Relaxed structures from a DFT study of a Ge vacancy near the interface of pseudomorphic Si0.75Ge0.25 on Si(001)

They can include metastable forms and reference structures, such as a clean host or a free molecule. Learned potentials proposed many of the starting structures, and made any amorphous part.

A periodic cell (Ge29Si210, charge -2), relaxed in r2SCAN:
239
Lattice="12.174 0 0 0 12.174 0 0 0 32.9198" pbc="T T T"
Si 7.918 0.592 0.699
Si 11.568 1.848 0.705
Si 3.041 3.025 0.725
Si 6.683 4.283 0.702
Ge 10.348 5.471 0.725
Si 1.833 6.68 0.72
Si 5.472 7.922 0.717
Ge 9.127 9.13 0.724
Ge 0.633 10.303 0.705
Si 4.273 11.559 0.728
Ge 0.021 0.018 2.107
Si 3.663 1.204 2.101
Ge 7.313 2.434 2.097
Si 10.976 3.627 2.119
Si 2.415 4.844 2.077
Si 6.112 6.104 2.073
Si 9.759 7.303 2.136
Si 1.239 8.472 2.127
Si 4.865 9.73 2.106
Si 8.484 10.971 2.104
Si 1.873 0.587 3.497
Si 5.477 1.781 3.485
Si 9.171 3.012 3.49
Si 0.615 4.259 3.479
Ge 4.26 5.482 3.462
Si 7.924 6.697 3.459
Si 11.592 7.879 3.499
Si 3.053 9.119 3.493
Si 6.687 10.334 3.481
Ge 10.32 11.55 3.521
Si 7.32 8.502 4.824
Si 9.736 1.23 4.914
Ge 1.222 2.416 4.894
Ge 4.882 3.609 4.905
Ge 8.544 4.856 4.87
Si 0.02 6.057 4.881
Si 3.632 7.301 4.875
Si 10.989 9.69 4.862
Si 2.474 10.946 4.865
Si 6.104 12.154 4.862
Si 7.905 0.622 6.246
Ge 5.51 7.855 6.241
Ge 9.159 9.061 6.249
Si 4.283 11.582 6.231
Si 11.551 1.801 6.299
Si 3.044 3.024 6.315
Si 6.726 4.228 6.292
Si 10.398 5.425 6.27
Si 1.843 6.652 6.258
Ge 0.631 10.322 6.278
Si 3.68 1.194 7.645
Si 9.742 7.2 7.642
Si 1.209 8.436 7.649
Ge 4.905 9.75 7.64
Si 0.021 0.002 7.677
Si 7.336 2.418 7.652
Si 10.981 3.621 7.677
Si 2.441 4.848 7.665
Si 6.117 6.022 7.67
Ge 8.572 10.976 7.654
Si 1.86 0.606 9.018
Si 5.503 1.835 9.004
Si 9.153 3 9.042
Si 4.287 5.41 9.02
Si 7.952 6.596 9.027
Ge 3.028 9.089 9.045
Si 6.74 10.344 9.033
Si 0.637 4.223 9.056
Ge 11.559 7.78 9.075
Si 10.407 11.577 9.082
Ge 6.147 0.021 10.415
Si 1.255 2.398 10.405
Si 4.907 3.622 10.421
Si 8.597 4.816 10.435
Ge 7.346 8.478 10.384
Si 10.946 9.68 10.383
Si 2.395 10.949 10.389
Si 9.834 1.236 10.456
Si 12.13 5.923 10.54
Ge 3.652 7.199 10.467
Si 0.603 10.219 11.712
Si 8.008 0.62 11.805
Si 3.069 3.038 11.77
Si 6.756 4.23 11.762
Si 5.522 7.863 11.791
Si 9.176 9.069 11.807
Ge 4.227 11.584 11.789
Ge 11.626 1.956 11.931
Si 1.797 6.569 11.87
Ge 10.4 5.064 12.045
Si 12.153 12.03 13
Si 6.208 6.084 13.136
Si 9.779 7.181 13.106
Si 1.26 8.469 13.123
Si 8.545 10.921 13.144
Si 3.601 1.252 13.176
Si 7.489 2.478 13.164
Ge 4.885 9.703 13.177
Si 2.552 4.811 13.255
Si 1.665 0.619 14.399
Ge 5.534 1.885 14.502
Si 9.382 3.097 14.515
Si 4.389 5.561 14.491
Si 7.986 6.707 14.532
Ge 11.585 7.873 14.5
Si 3.001 9.16 14.537
Si 6.727 10.363 14.54
Si 10.356 11.54 14.493
Ge 12.107 2.381 14.841
Si 1.375 4.161 15.203
Si 2.323 11.027 15.838
Ge 9.518 1.152 15.931
Si 4.943 3.765 15.885
Si 8.585 4.863 15.875
Si 3.663 7.349 15.892
Si 7.317 8.529 15.886
Si 10.931 9.733 15.886
Si 6.003 12.16 15.89
Ge 0.117 6.054 15.989
Si 2.929 3.348 17.014
Si 11.434 1.849 17.16
Si 5.476 7.975 17.248
Si 0.554 10.397 17.242
Si 4.139 11.628 17.2
Si 7.732 0.555 17.332
Si 6.75 4.318 17.255
Si 10.352 5.492 17.287
Si 9.116 9.149 17.263
Si 1.881 6.841 17.356
Si 3.494 1.385 18.42
Si 12.119 0.078 18.549
Si 7.258 2.469 18.622
Si 10.928 3.647 18.602
Si 2.447 4.974 18.643
Si 6.088 6.14 18.615
Si 9.74 7.333 18.624
Si 4.823 9.818 18.592
Si 1.21 8.643 18.663
Si 8.473 10.951 18.65
Si 1.778 0.691 19.904
Si 5.353 1.913 19.884
Si 9.102 3.067 19.978
Si 0.588 4.303 19.951
Si 4.27 5.539 19.999
Si 7.904 6.743 19.987
Si 11.554 7.964 19.986
Si 3.038 9.214 20.005
Si 6.641 10.377 19.991
Si 10.321 11.616 19.954
Si 6.012 0.078 21.282
Si 9.709 1.249 21.339
Si 1.19 2.483 21.321
Si 4.838 3.695 21.341
Si 8.496 4.9 21.338
Si 12.156 6.121 21.33
Si 3.635 7.364 21.349
Si 10.93 9.795 21.332
Si 2.415 11.057 21.317
Si 7.265 8.557 21.355
Si 7.857 0.653 22.67
Si 11.542 1.864 22.693
Si 3.011 3.084 22.699
Si 6.673 4.287 22.703
Si 10.328 5.513 22.696
Si 1.805 6.734 22.699
Si 5.454 7.946 22.724
Si 9.104 9.177 22.698
Si 0.591 10.407 22.683
Si 4.233 11.628 22.697
Si 1.198 8.57 24.05
Si 12.153 0.043 24.063
Si 3.631 1.266 24.072
Si 7.284 2.465 24.066
Si 10.937 3.687 24.064
Si 2.412 4.907 24.067
Si 6.062 6.111 24.073
Si 9.718 7.342 24.057
Si 4.846 9.789 24.06
Si 8.481 11.004 24.051
Si 1.807 0.642 25.432
Si 5.461 1.857 25.435
Si 9.114 3.067 25.428
Si 0.59 4.292 25.431
Si 4.241 5.501 25.435
Si 7.898 6.72 25.427
Si 11.548 7.949 25.419
Si 3.024 9.166 25.423
Si 6.672 10.38 25.429
Si 10.319 11.602 25.418
Si 6.069 0.027 26.799
Si 9.725 1.245 26.799
Si 1.203 2.466 26.799
Si 4.855 3.677 26.802
Si 8.506 4.891 26.794
Si 12.158 6.12 26.792
Si 3.636 7.334 26.787
Si 7.289 8.546 26.789
Si 10.935 9.771 26.785
Si 2.419 10.987 26.793
Si 7.899 0.627 28.162
Si 11.556 1.848 28.165
Si 3.034 3.062 28.165
Si 6.684 4.277 28.164
Si 10.335 5.494 28.158
Si 1.816 6.719 28.156
Si 5.466 7.928 28.152
Si 9.117 9.151 28.156
Si 0.594 10.369 28.153
Si 4.246 11.584 28.163
Si 12.171 0.017 29.525
Si 3.644 1.235 29.533
Si 7.292 2.447 29.532
Si 10.949 3.671 29.533
Si 2.429 4.891 29.523
Si 6.071 6.101 29.524
Si 9.725 7.318 29.519
Si 1.21 8.543 29.521
Si 4.864 9.75 29.517
Si 8.513 10.974 29.527
Si 1.824 0.614 30.897
Si 5.471 1.833 30.905
Si 9.122 3.047 30.895
Si 0.612 4.272 30.893
Si 4.252 5.487 30.899
Si 7.898 6.705 30.884
Si 11.559 7.915 30.877
Si 3.048 9.133 30.887
Si 6.687 10.355 30.888
Si 10.348 11.579 30.887
Si 8.494 4.872 32.245
Si 7.276 8.521 32.249
Si 10.955 9.74 32.227
Si 2.473 10.963 32.249
Si 6.086 -0.001 32.265
Si 9.742 1.222 32.266
Si 1.22 2.442 32.261
Si 4.856 3.658 32.272
Si 0.018 6.103 32.251
Si 3.648 7.31 32.271

A periodic cell (Ge29Si210, charge -1, net moment 1 μB), relaxed in r2SCAN:
239
Lattice="12.174 0 0 0 12.174 0 0 0 32.9198" pbc="T T T"
Si 7.915 0.601 0.692
Si 11.563 1.854 0.697
Si 3.037 3.033 0.715
Si 6.678 4.286 0.695
Ge 10.342 5.476 0.717
Si 1.828 6.685 0.71
Si 5.469 7.926 0.708
Ge 9.121 9.136 0.716
Ge 0.629 10.31 0.692
Si 4.27 11.566 0.718
Ge 0.015 0.024 2.093
Si 3.659 1.214 2.088
Ge 7.307 2.441 2.093
Si 10.967 3.632 2.111
Si 2.406 4.85 2.067
Si 6.104 6.108 2.062
Si 9.749 7.309 2.125
Si 1.23 8.479 2.113
Si 4.858 9.737 2.094
Si 8.474 10.978 2.094
Ge 4.249 5.491 3.449
Si 7.911 6.706 3.447
Si 1.866 0.602 3.479
Si 5.469 1.787 3.477
Si 9.163 3.025 3.487
Si 0.604 4.269 3.469
Si 11.581 7.889 3.483
Si 3.042 9.129 3.474
Si 6.674 10.346 3.471
Ge 10.312 11.56 3.505
Si 7.3 8.511 4.807
Si 10.976 9.7 4.843
Si 2.468 10.962 4.84
Si 9.725 1.235 4.901
Ge 1.211 2.427 4.88
Ge 4.868 3.618 4.89
Ge 8.533 4.874 4.866
Si 0.006 6.072 4.867
Si 3.614 7.312 4.855
Si 6.087 12.161 4.858
Si 7.895 0.625 6.232
Si 1.825 6.67 6.24
Ge 5.484 7.875 6.222
Ge 9.142 9.068 6.223
Ge 0.624 10.35 6.242
Si 4.262 11.587 6.228
Si 11.538 1.814 6.284
Si 3.032 3.034 6.3
Si 6.707 4.245 6.277
Si 10.386 5.457 6.266
Si 3.658 1.204 7.636
Si 7.31 2.424 7.624
Si 2.43 4.863 7.64
Si 6.085 6.045 7.644
Si 9.734 7.237 7.645
Si 1.213 8.48 7.608
Ge 4.874 9.753 7.643
Ge 8.542 10.964 7.634
Si 0.003 0.012 7.657
Si 10.965 3.641 7.652
Si 1.837 0.601 9.009
Si 5.489 1.835 8.986
Si 9.128 3.02 9.005
Si 0.618 4.247 9.023
Si 4.265 5.432 9.005
Si 7.913 6.636 8.997
Ge 11.569 7.893 9.039
Si 6.716 10.338 9.027
Si 10.382 11.563 9.044
Ge 2.998 9.086 9.057
Ge 6.12 0.015 10.396
Si 9.74 1.211 10.381
Si 1.269 2.429 10.373
Si 4.882 3.628 10.375
Si 8.497 4.825 10.375
Si 0.037 6.047 10.428
Ge 7.316 8.484 10.404
Si 10.961 9.75 10.437
Si 2.378 10.953 10.4
Ge 3.618 7.188 10.49
Si 7.963 0.624 11.8
Ge 11.6 1.804 11.767
Si 3.069 3.057 11.755
Si 6.688 4.251 11.758
Ge 10.338 5.465 11.773
Si 5.486 7.852 11.812
Si 9.149 9.135 11.806
Si 0.615 10.305 11.81
Ge 4.222 11.563 11.782
Si 1.787 6.512 11.934
Si 3.613 1.246 13.136
Si 7.349 2.464 13.131
Si 6.068 6.044 13.171
Si 9.715 7.301 13.166
Si 1.23 8.452 13.156
Ge 4.873 9.7 13.193
Si 8.543 10.962 13.162
Si 0.038 12.142 13.174
Ge 11.103 3.675 13.267
Si 2.301 4.61 13.339
Si 1.771 0.817 14.532
Ge 5.477 1.864 14.517
Si 9.142 3.084 14.53
Si 4.194 5.47 14.506
Si 7.894 6.686 14.529
Si 6.729 10.365 14.548
Si 10.383 11.521 14.518
Ge 11.6 7.753 14.57
Si 2.986 9.162 14.556
Si 1.164 2.96 15.613
Si 6.09 0.008 15.904
Ge 9.759 1.226 15.896
Si 4.872 3.723 15.919
Si 8.531 4.89 15.918
Ge 0.088 5.683 15.898
Si 3.61 7.313 15.894
Si 7.305 8.523 15.894
Si 10.971 9.69 15.904
Si 2.391 11.072 15.858
Si 11.657 2.005 17.144
Si 2.981 3.144 17.183
Si 5.454 7.934 17.238
Si 0.602 10.403 17.243
Si 4.232 11.602 17.235
Si 7.894 0.626 17.279
Si 6.699 4.297 17.268
Si 10.332 5.509 17.305
Si 1.801 6.705 17.274
Si 9.126 9.145 17.262
Si 0.011 0.113 18.536
Si 3.603 1.285 18.553
Si 7.294 2.464 18.625
Si 10.929 3.678 18.638
Si 2.446 4.916 18.643
Si 6.08 6.124 18.624
Si 9.724 7.337 18.64
Si 1.211 8.563 18.603
Si 4.849 9.77 18.6
Si 8.514 10.977 18.622
Si 5.438 1.869 19.948
Si 10.362 11.634 19.933
Si 1.815 0.653 19.953
Si 9.117 3.057 19.998
Si 0.598 4.297 19.979
Si 4.266 5.51 20
Si 7.899 6.735 19.994
Si 11.564 7.955 19.976
Si 3.032 9.163 19.975
Si 6.677 10.374 19.972
Si 6.06 0.037 21.318
Si 9.727 1.236 21.348
Si 1.208 2.468 21.336
Si 4.866 3.678 21.349
Si 8.512 4.897 21.345
Si 12.169 6.124 21.341
Si 3.645 7.341 21.346
Si 10.959 9.798 21.314
Si 2.425 10.998 21.325
Si 7.285 8.558 21.351
Si 7.892 0.629 22.694
Si 11.559 1.852 22.702
Si 3.033 3.07 22.704
Si 6.692 4.282 22.711
Si 10.342 5.509 22.701
Si 1.819 6.727 22.706
Si 5.466 7.945 22.715
Si 9.129 9.175 22.686
Si 0.603 10.385 22.694
Si 4.247 11.598 22.697
Si 12.167 0.029 24.068
Si 3.644 1.245 24.067
Si 7.3 2.454 24.068
Si 10.95 3.68 24.065
Si 2.427 4.897 24.067
Si 6.078 6.111 24.069
Si 9.734 7.341 24.055
Si 1.208 8.556 24.062
Si 4.856 9.772 24.068
Si 8.507 10.983 24.065
Si 1.819 0.633 25.432
Si 5.473 1.845 25.43
Si 9.127 3.062 25.43
Si 0.603 4.285 25.431
Si 4.254 5.499 25.431
Si 7.911 6.721 25.424
Si 11.557 7.94 25.426
Si 3.033 9.158 25.43
Si 6.686 10.368 25.431
Si 10.338 11.59 25.428
Si 6.079 0.019 26.796
Si 9.735 1.238 26.799
Si 1.212 2.458 26.796
Si 4.864 3.67 26.793
Si 8.515 4.889 26.789
Si 12.166 6.11 26.793
Si 3.644 7.327 26.789
Si 7.298 8.54 26.792
Si 10.947 9.762 26.793
Si 2.427 10.98 26.796
Si 7.906 0.624 28.159
Si 11.563 1.845 28.163
Si 3.042 3.06 28.159
Si 6.69 4.274 28.156
Si 10.341 5.49 28.156
Si 1.822 6.714 28.155
Si 5.473 7.925 28.152
Si 9.124 9.147 28.158
Si 0.603 10.365 28.157
Si 4.254 11.582 28.161
Si 0 0.015 29.522
Si 3.649 1.234 29.527
Si 7.296 2.446 29.525
Si 10.952 3.668 29.529
Si 2.432 4.887 29.52
Si 6.074 6.097 29.519
Si 9.728 7.314 29.517
Si 1.215 8.538 29.52
Si 4.868 9.748 29.515
Si 8.516 10.973 29.524
Si 1.826 0.618 30.891
Si 5.473 1.836 30.897
Si 9.122 3.048 30.889
Si 0.613 4.273 30.887
Si 4.253 5.488 30.893
Si 7.899 6.704 30.879
Si 11.56 7.916 30.873
Si 3.05 9.133 30.883
Si 6.688 10.357 30.884
Si 10.348 11.581 30.883
Si 8.492 4.872 32.239
Si 0.016 6.104 32.245
Si 7.273 8.521 32.241
Si 10.951 9.742 32.22
Si 2.472 10.966 32.24
Si 6.085 0.004 32.258
Si 9.74 1.225 32.26
Si 1.218 2.444 32.255
Si 4.854 3.66 32.264
Si 3.647 7.311 32.265

A periodic cell (Ge29Si210, charge -1, net moment 1 μB), relaxed in r2SCAN:
239
Lattice="12.174 0 0 0 12.174 0 0 0 32.9198" pbc="T T T"
Si 7.913 0.606 0.686
Si 11.562 1.86 0.692
Si 3.035 3.039 0.71
Si 6.677 4.293 0.689
Ge 10.34 5.481 0.714
Si 1.825 6.69 0.708
Si 5.466 7.931 0.704
Ge 9.118 9.14 0.712
Ge 0.626 10.315 0.689
Si 4.266 11.571 0.713
Ge 0.012 0.031 2.088
Si 3.658 1.222 2.081
Ge 7.308 2.45 2.084
Si 10.966 3.639 2.107
Si 2.404 4.857 2.063
Si 6.102 6.114 2.057
Si 9.746 7.315 2.12
Si 1.225 8.487 2.108
Si 4.854 9.744 2.085
Si 8.471 10.985 2.086
Ge 4.245 5.504 3.442
Si 7.907 6.718 3.441
Si 1.863 0.617 3.47
Si 5.468 1.803 3.464
Si 9.16 3.037 3.48
Si 0.6 4.281 3.464
Si 11.575 7.902 3.478
Si 3.036 9.143 3.466
Si 6.668 10.359 3.459
Ge 10.306 11.574 3.497
Si 6.087 0.006 4.841
Si 3.609 7.329 4.845
Si 7.292 8.527 4.795
Si 10.968 9.716 4.834
Si 2.465 10.98 4.828
Si 9.719 1.248 4.895
Ge 1.208 2.44 4.873
Ge 4.866 3.632 4.879
Ge 8.531 4.887 4.857
Si 0.002 6.086 4.861
Si 7.887 0.641 6.226
Si 1.82 6.691 6.23
Ge 5.476 7.897 6.21
Ge 9.127 9.094 6.212
Ge 0.617 10.374 6.224
Si 4.263 11.616 6.208
Si 11.531 1.833 6.275
Si 3.029 3.052 6.289
Si 6.704 4.26 6.265
Si 10.379 5.477 6.258
Si 12.169 0.031 7.647
Si 3.654 1.224 7.625
Si 7.299 2.441 7.617
Si 10.955 3.661 7.642
Si 2.426 4.883 7.627
Si 6.082 6.065 7.624
Si 9.72 7.266 7.627
Si 1.208 8.511 7.589
Ge 4.882 9.791 7.618
Ge 8.535 10.987 7.635
Si 1.829 0.627 8.993
Si 5.477 1.856 8.983
Si 9.115 3.038 8.993
Si 0.611 4.275 9.006
Si 4.265 5.452 8.986
Si 7.902 6.658 8.981
Ge 11.555 7.937 9.008
Ge 3.003 9.145 9.016
Si 6.707 10.364 9.03
Si 10.375 11.595 9.042
Ge 6.108 0.042 10.405
Si 9.741 1.242 10.382
Si 1.244 2.446 10.354
Si 4.867 3.651 10.376
Si 8.484 4.849 10.353
Si 0.005 6.092 10.381
Ge 3.646 7.256 10.419
Ge 7.316 8.503 10.401
Si 10.956 9.781 10.43
Si 2.37 10.988 10.392
Si 3.031 3.094 11.739
Ge 10.329 5.447 11.74
Si 7.962 0.643 11.797
Ge 11.576 1.881 11.775
Si 6.686 4.262 11.752
Si 1.795 6.635 11.803
Si 5.482 7.872 11.805
Si 9.152 9.145 11.803
Si 0.605 10.36 11.808
Ge 4.199 11.607 11.792
Si 7.393 2.49 13.136
Si 9.71 7.284 13.135
Si 1.224 8.494 13.13
Si 0.019 0.027 13.169
Si 3.595 1.306 13.154
Si 2.245 4.779 13.173
Si 6.042 6.047 13.166
Ge 4.864 9.724 13.187
Si 8.543 10.972 13.155
Ge 11.321 3.817 13.298
Ge 5.499 1.878 14.509
Si 9.255 3.111 14.47
Si 4.135 5.469 14.48
Si 7.893 6.673 14.515
Ge 11.618 7.694 14.534
Si 6.731 10.365 14.543
Si 10.392 11.504 14.515
Si 1.749 0.852 14.556
Si 2.978 9.176 14.551
Si 6.088 0.007 15.899
Ge 9.762 1.223 15.878
Si 1.124 2.816 15.921
Si 4.838 3.718 15.906
Si 8.535 4.855 15.887
Ge 0.14 5.596 15.9
Si 3.614 7.316 15.883
Si 7.31 8.511 15.881
Si 10.987 9.647 15.888
Si 2.383 11.086 15.867
Si 6.692 4.279 17.244
Si 5.465 7.916 17.231
Si 9.139 9.113 17.249
Si 0.605 10.362 17.244
Si 4.24 11.585 17.239
Si 7.901 0.612 17.267
Si 11.593 1.889 17.277
Si 3.029 3.089 17.279
Si 10.342 5.43 17.287
Si 1.838 6.651 17.278
Si 0.003 0.02 18.608
Si 3.64 1.232 18.612
Si 7.29 2.447 18.617
Si 6.092 6.102 18.615
Si 9.756 7.295 18.615
Si 1.215 8.518 18.597
Si 4.856 9.746 18.596
Si 8.522 10.951 18.609
Si 10.915 3.641 18.686
Si 2.473 4.888 18.685
Si 1.823 0.613 19.981
Si 5.467 1.835 19.979
Si 9.095 3.034 20.021
Si 0.605 4.27 19.998
Si 4.294 5.492 20.021
Si 7.92 6.703 19.977
Si 11.571 7.922 19.977
Si 3.04 9.129 19.969
Si 6.687 10.349 19.965
Si 10.345 11.578 19.971
Si 6.082 0.001 21.335
Si 7.301 8.53 21.339
Si 10.956 9.75 21.336
Si 2.433 10.957 21.338
Si 9.724 1.208 21.36
Si 1.213 2.439 21.35
Si 4.88 3.653 21.364
Si 8.509 4.88 21.358
Si 0.001 6.099 21.352
Si 3.658 7.321 21.356
Si 7.901 0.601 22.716
Si 11.559 1.829 22.71
Si 3.041 3.049 22.712
Si 6.696 4.265 22.729
Si 10.345 5.487 22.71
Si 1.828 6.706 22.712
Si 5.482 7.926 22.715
Si 9.128 9.14 22.701
Si 0.606 10.355 22.703
Si 4.258 11.568 22.702
Si 12.171 0.004 24.072
Si 3.65 1.22 24.069
Si 7.305 2.433 24.079
Si 10.953 3.658 24.071
Si 2.432 4.877 24.072
Si 6.081 6.096 24.079
Si 9.734 7.314 24.069
Si 1.213 8.531 24.072
Si 4.87 9.75 24.075
Si 8.517 10.955 24.078
Si 1.823 0.615 25.433
Si 5.475 1.828 25.435
Si 9.13 3.045 25.438
Si 0.605 4.268 25.434
Si 4.256 5.485 25.437
Si 7.912 6.702 25.436
Si 11.56 7.921 25.434
Si 3.041 9.14 25.433
Si 6.692 10.351 25.442
Si 10.345 11.57 25.437
Si 6.083 0.005 26.801
Si 9.739 1.222 26.803
Si 1.216 2.443 26.797
Si 4.866 3.656 26.795
Si 8.517 4.872 26.797
Si 12.168 6.094 26.797
Si 3.646 7.312 26.795
Si 7.302 8.525 26.801
Si 10.953 9.745 26.799
Si 2.433 10.965 26.797
Si 7.908 0.614 28.162
Si 11.566 1.835 28.164
Si 3.042 3.051 28.16
Si 6.69 4.263 28.16
Si 10.342 5.48 28.159
Si 1.822 6.705 28.158
Si 5.474 7.915 28.156
Si 9.127 9.138 28.163
Si 0.608 10.355 28.159
Si 4.256 11.572 28.163
Si 0.003 0.007 29.522
Si 3.649 1.227 29.526
Si 7.297 2.438 29.526
Si 10.954 3.659 29.53
Si 2.433 4.879 29.52
Si 6.075 6.088 29.521
Si 9.731 7.306 29.519
Si 1.217 8.53 29.522
Si 4.869 9.74 29.516
Si 8.518 10.965 29.526
Si 1.825 0.615 30.889
Si 5.472 1.833 30.896
Si 9.122 3.046 30.888
Si 0.613 4.271 30.886
Si 4.252 5.485 30.893
Si 7.899 6.701 30.878
Si 11.56 7.914 30.873
Si 3.05 9.131 30.884
Si 6.688 10.355 30.884
Si 10.349 11.579 30.881
Si 8.492 4.872 32.236
Si 0.015 6.103 32.243
Si 7.273 8.521 32.239
Si 10.95 9.741 32.218
Si 2.47 10.966 32.237
Si 6.084 0.003 32.255
Si 9.741 1.224 32.256
Si 1.217 2.444 32.252
Si 4.854 3.659 32.261
Si 3.646 7.309 32.263

A periodic cell (Ge29Si210, charge -1, net moment 1 μB), relaxed in r2SCAN:
239
Lattice="12.174 0 0 0 12.174 0 0 0 32.9198" pbc="T T T"
Si 7.909 0.601 0.697
Si 11.557 1.856 0.7
Si 3.033 3.034 0.717
Si 6.674 4.287 0.701
Ge 10.337 5.478 0.721
Si 1.824 6.687 0.713
Si 5.465 7.928 0.713
Ge 9.116 9.138 0.721
Ge 0.623 10.313 0.696
Si 4.265 11.567 0.722
Ge 0.005 0.026 2.099
Si 3.651 1.214 2.094
Ge 7.299 2.44 2.101
Si 10.958 3.634 2.116
Si 2.4 4.851 2.071
Si 6.099 6.11 2.069
Si 9.742 7.31 2.131
Si 1.224 8.481 2.116
Si 4.852 9.738 2.1
Si 8.466 10.979 2.102
Si 1.856 0.605 3.485
Si 5.458 1.788 3.487
Si 9.153 3.029 3.496
Si 0.595 4.272 3.472
Ge 4.241 5.492 3.454
Si 7.904 6.71 3.458
Si 11.575 7.893 3.489
Si 3.032 9.132 3.481
Si 6.665 10.348 3.482
Ge 10.301 11.565 3.515
Si 7.291 8.514 4.822
Si 2.454 10.966 4.847
Si 9.71 1.241 4.914
Ge 1.199 2.431 4.886
Ge 4.858 3.621 4.899
Ge 8.521 4.877 4.879
Si 12.17 6.073 4.872
Si 3.601 7.313 4.859
Si 10.969 9.704 4.85
Si 6.072 12.161 4.873
Si 7.877 0.634 6.249
Si 1.813 6.671 6.247
Ge 5.467 7.875 6.23
Ge 9.138 9.076 6.236
Si 4.242 11.588 6.243
Si 11.526 1.821 6.293
Si 3.018 3.04 6.308
Si 6.693 4.248 6.292
Si 10.377 5.46 6.276
Ge 0.613 10.355 6.254
Si 3.64 1.212 7.647
Si 7.292 2.434 7.649
Si 1.196 8.478 7.617
Ge 8.54 10.976 7.646
Si 12.166 0.021 7.667
Si 10.953 3.646 7.667
Si 2.41 4.865 7.652
Si 6.06 6.047 7.66
Si 9.723 7.239 7.655
Ge 4.85 9.747 7.655
Si 1.821 0.615 9.024
Si 5.46 1.845 9.008
Si 9.118 3.028 9.024
Si 0.604 4.253 9.045
Si 4.236 5.429 9.028
Si 7.894 6.64 8.999
Si 6.702 10.34 9.016
Ge 11.558 7.892 9.055
Ge 2.974 9.069 9.08
Si 10.377 11.592 9.067
Ge 6.125 0.016 10.385
Si 9.759 1.245 10.425
Si 1.24 2.435 10.406
Si 4.84 3.633 10.415
Si 8.474 4.839 10.381
Ge 7.287 8.49 10.395
Si 10.944 9.758 10.435
Si 2.368 10.958 10.397
Si 0.003 6.042 10.459
Ge 3.576 7.163 10.538
Si 7.955 0.64 11.796
Si 3.028 3.031 11.814
Si 6.668 4.251 11.76
Ge 10.292 5.471 11.795
Si 5.469 7.842 11.816
Si 9.114 9.162 11.789
Si 0.602 10.322 11.8
Ge 4.237 11.539 11.758
Ge 11.589 1.9 11.855
Si 1.728 6.476 12.007
Si 3.648 1.198 13.128
Si 7.348 2.472 13.128
Si 9.671 7.344 13.143
Si 6.054 6.037 13.173
Si 1.202 8.474 13.158
Ge 4.873 9.691 13.192
Si 8.531 10.982 13.156
Si 0.029 12.159 13.167
Ge 11.171 3.842 13.411
Si 2.279 4.554 13.476
Si 1.844 0.656 14.513
Ge 5.495 1.848 14.515
Si 9.139 3.133 14.498
Si 4.212 5.439 14.544
Si 7.876 6.702 14.528
Ge 11.522 7.899 14.55
Si 2.996 9.113 14.548
Si 6.729 10.366 14.543
Si 10.365 11.574 14.509
Si 1.377 2.728 15.576
Ge 12.171 5.824 15.707
Si 6.112 0.003 15.906
Ge 9.764 1.282 15.865
Si 4.916 3.693 15.936
Si 8.517 4.904 15.907
Si 3.624 7.287 15.898
Si 7.3 8.532 15.895
Si 10.94 9.778 15.907
Si 2.433 10.985 15.878
Si 11.704 2.014 17.077
Si 3.054 3.081 17.21
Si 10.347 5.521 17.241
Si 1.769 6.663 17.195
Si 5.461 7.928 17.243
Si 0.608 10.391 17.242
Si 4.265 11.578 17.243
Si 7.923 0.635 17.269
Si 6.722 4.296 17.281
Si 9.121 9.157 17.261
Si 0.039 0.125 18.51
Si 3.652 1.247 18.583
Si 7.319 2.461 18.625
Si 10.975 3.693 18.575
Si 2.437 4.894 18.595
Si 6.086 6.119 18.625
Si 9.739 7.333 18.611
Si 1.209 8.523 18.569
Si 4.867 9.755 18.61
Si 8.524 10.986 18.62
Si 10.385 11.64 19.914
Si 1.831 0.647 19.95
Si 5.475 1.856 19.963
Si 9.162 3.061 19.96
Si 0.613 4.292 19.96
Si 4.254 5.503 19.971
Si 7.916 6.729 19.978
Si 11.571 7.944 19.961
Si 3.028 9.143 19.953
Si 6.694 10.372 19.976
Si 6.081 0.028 21.33
Si 9.75 1.242 21.329
Si 1.22 2.466 21.326
Si 4.869 3.678 21.333
Si 8.535 4.891 21.322
Si 0.005 6.116 21.328
Si 3.648 7.33 21.332
Si 7.305 8.55 21.342
Si 10.975 9.795 21.296
Si 2.429 10.981 21.312
Si 7.917 0.63 22.687
Si 11.572 1.85 22.696
Si 3.043 3.067 22.696
Si 6.705 4.28 22.687
Si 10.355 5.504 22.692
Si 1.826 6.721 22.698
Si 5.475 7.937 22.697
Si 9.146 9.174 22.676
Si 0.611 10.378 22.689
Si 4.253 11.588 22.687
Si 9.746 7.338 24.046
Si 0.001 0.024 24.061
Si 3.648 1.238 24.058
Si 7.308 2.454 24.055
Si 10.959 3.676 24.059
Si 2.434 4.892 24.061
Si 6.09 6.106 24.054
Si 1.215 8.549 24.057
Si 4.864 9.764 24.057
Si 8.523 10.981 24.057
Si 1.825 0.629 25.427
Si 5.479 1.842 25.419
Si 9.132 3.061 25.422
Si 0.609 4.282 25.427
Si 4.264 5.495 25.421
Si 7.919 6.72 25.414
Si 11.565 7.935 25.424
Si 3.041 9.153 25.423
Si 6.694 10.367 25.42
Si 10.348 11.587 25.426
Si 6.084 0.016 26.787
Si 9.738 1.237 26.794
Si 1.216 2.455 26.793
Si 4.869 3.666 26.785
Si 8.52 4.888 26.784
Si 12.171 6.107 26.791
Si 3.65 7.322 26.784
Si 7.304 8.538 26.785
Si 10.954 9.758 26.791
Si 2.433 10.976 26.791
Si 5.477 7.924 28.147
Si 7.908 0.622 28.154
Si 11.565 1.843 28.16
Si 3.046 3.059 28.155
Si 6.693 4.273 28.151
Si 10.343 5.489 28.154
Si 1.826 6.712 28.152
Si 9.127 9.146 28.155
Si 0.608 10.363 28.155
Si 4.258 11.58 28.157
Si 0 0.013 29.521
Si 3.65 1.233 29.525
Si 7.296 2.445 29.522
Si 10.952 3.666 29.529
Si 2.433 4.885 29.519
Si 6.075 6.096 29.516
Si 9.729 7.312 29.516
Si 1.217 8.536 29.52
Si 4.869 9.747 29.513
Si 8.516 10.971 29.522
Si 1.825 0.618 30.89
Si 5.472 1.836 30.898
Si 9.12 3.048 30.889
Si 0.612 4.273 30.887
Si 4.253 5.488 30.893
Si 7.898 6.703 30.88
Si 11.559 7.916 30.873
Si 3.051 9.134 30.884
Si 6.688 10.357 30.885
Si 10.347 11.581 30.883
Si 8.488 4.871 32.242
Si 0.012 6.104 32.247
Si 7.27 8.521 32.244
Si 10.947 9.741 32.222
Si 2.468 10.967 32.242
Si 6.082 0.004 32.261
Si 9.735 1.224 32.262
Si 1.214 2.443 32.257
Si 4.852 3.66 32.266
Si 3.645 7.311 32.267
